Relaxed point defects in CuCdAlTe3 (C2221)

Each is one defect in a periodic cell, named by the atoms that it adds and removes. Nearby atoms may have rearranged, and its site needn't be the most stable one. Unless it was free, the lattice is the bulk crystal's, which may come from another functional.

One Cu vacancy (Al20Cd20Cu19Te60, charge -1), relaxed in r2SCAN:
119
Lattice="-3.0947 -9.3659 -12.3466 -3.0947 9.3659 -12.3466 12.3788 0 -12.3466" pbc="T T T"
Te 4.602 0.005 -33.955
Al 6.187 -1.474 -32.412
Te 1.585 0 -30.876
Cd 6.209 -4.638 -29.317
Cu 3.086 -1.45 -29.335
Al 6.181 1.475 -29.322
Te 7.77 -2.902 -27.766
Te -1.586 -0.001 -27.773
Te 4.582 0 -27.796
Te 7.778 2.892 -27.773
Al 0.001 -1.477 -26.234
Al 6.187 -1.435 -26.226
Cu 3.096 1.451 -26.235
Cd 6.186 4.632 -26.238
Te 7.701 -6.431 -24.69
Te 4.603 -2.906 -24.692
Te 7.775 -0.069 -24.663
Te -4.604 0.007 -24.693
Te 1.59 -0.002 -24.693
Te 4.596 2.907 -24.692
Te 7.698 6.455 -24.69
Al 6.201 1.428 -23.193
Al -0.005 1.472 -23.152
Cd 3.093 4.721 -23.152
Cd 9.282 4.696 -23.15
Cu 6.19 7.922 -23.151
Al 9.283 -7.868 -23.149
Cd -0.002 -4.645 -23.146
Cd 6.227 -4.592 -23.1
Cu -3.102 -1.443 -23.149
Cu 3.1 -1.445 -23.149
Te 4.688 -6.457 -21.614
Te 1.587 -2.905 -21.605
Te 7.809 -2.825 -21.64
Te -1.596 0.001 -21.603
Te 4.604 -0.006 -21.602
Te 1.585 2.899 -21.603
Te 7.776 2.871 -21.617
Te 4.687 6.456 -21.606
Cu 6.192 -7.909 -20.063
Cd 3.101 -4.725 -20.064
Cd 9.223 -4.67 -20.1
Al -0.006 -1.476 -20.06
Al 6.194 -1.52 -20.077
Cu 3.101 1.446 -20.064
Cu 9.327 1.413 -20.095
Cu -3.107 1.463 -20.067
Cd -0.015 4.642 -20.071
Cd 6.206 4.618 -20.08
Al 3.091 7.889 -20.067
Te 1.51 -6.461 -18.519
Te 7.7 -6.453 -18.522
Te -1.596 -2.904 -18.512
Te 4.586 -2.906 -18.506
Te 10.796 -2.9 -18.531
Te -4.604 0.001 -18.523
Te 1.585 0.002 -18.523
Te 7.778 -0.01 -18.538
Te -1.592 2.903 -18.513
Te 4.606 2.901 -18.518
Te 10.789 2.895 -18.526
Te 1.505 6.457 -18.517
Te 7.693 6.453 -18.525
Al 3.095 -7.895 -16.976
Cd -0.001 -4.643 -16.972
Cd 6.185 -4.642 -16.98
Cu -3.105 -1.441 -16.963
Cu 3.091 -1.439 -16.976
Cu 9.289 -1.443 -16.987
Al -0.015 1.457 -16.967
Al 6.203 1.456 -16.986
Cd -3.116 4.729 -16.981
Cd 3.093 4.715 -16.975
Cu 0.003 7.916 -16.965
Te -1.511 -6.458 -15.427
Te 4.68 -6.464 -15.431
Te 1.602 -2.91 -15.445
Te 7.783 -2.907 -15.438
Te -1.589 -0.01 -15.417
Te 4.601 0.002 -15.433
Te 10.792 0.002 -15.432
Te 1.582 2.897 -15.432
Te 7.781 2.899 -15.438
Te -1.505 6.451 -15.426
Te 4.683 6.455 -15.433
Cu 0.003 -7.909 -13.886
Cd -3.036 -4.673 -13.853
Cd 3.089 -4.725 -13.888
Al -0.007 -1.522 -13.877
Al 6.192 -1.476 -13.894
Cu -3.138 1.41 -13.859
Cu 3.092 1.447 -13.885
Cu 9.298 1.463 -13.883
Cd -0.018 4.618 -13.871
Cd 6.205 4.641 -13.882
Al -3.095 7.893 -13.889
Te 1.583 -0.005 -12.355
Te 7.782 0.001 -12.353
Te 1.5 -6.452 -12.335
Te 4.601 -2.902 -12.346
Te -1.622 -2.825 -12.315
Te -1.589 2.87 -12.335
Te 4.604 2.903 -12.347
Te 1.5 6.458 -12.346
Cd -0.043 -4.592 -10.85
Cu 3.083 -1.444 -10.805
Al -0.013 1.428 -10.76
Al 6.193 1.472 -10.8
Te -1.515 -6.433 -9.258
Te 1.584 -2.907 -9.26
Te -1.588 -0.068 -9.292
Te 4.597 -0.003 -9.262
Te 1.594 2.902 -9.259
Te -1.51 6.451 -9.262
Al -0.001 -1.434 -7.727
Cu 3.098 1.452 -7.714
Cd 0.004 4.632 -7.714
Te 1.606 0 -6.16
Al 0.007 1.475 -4.631
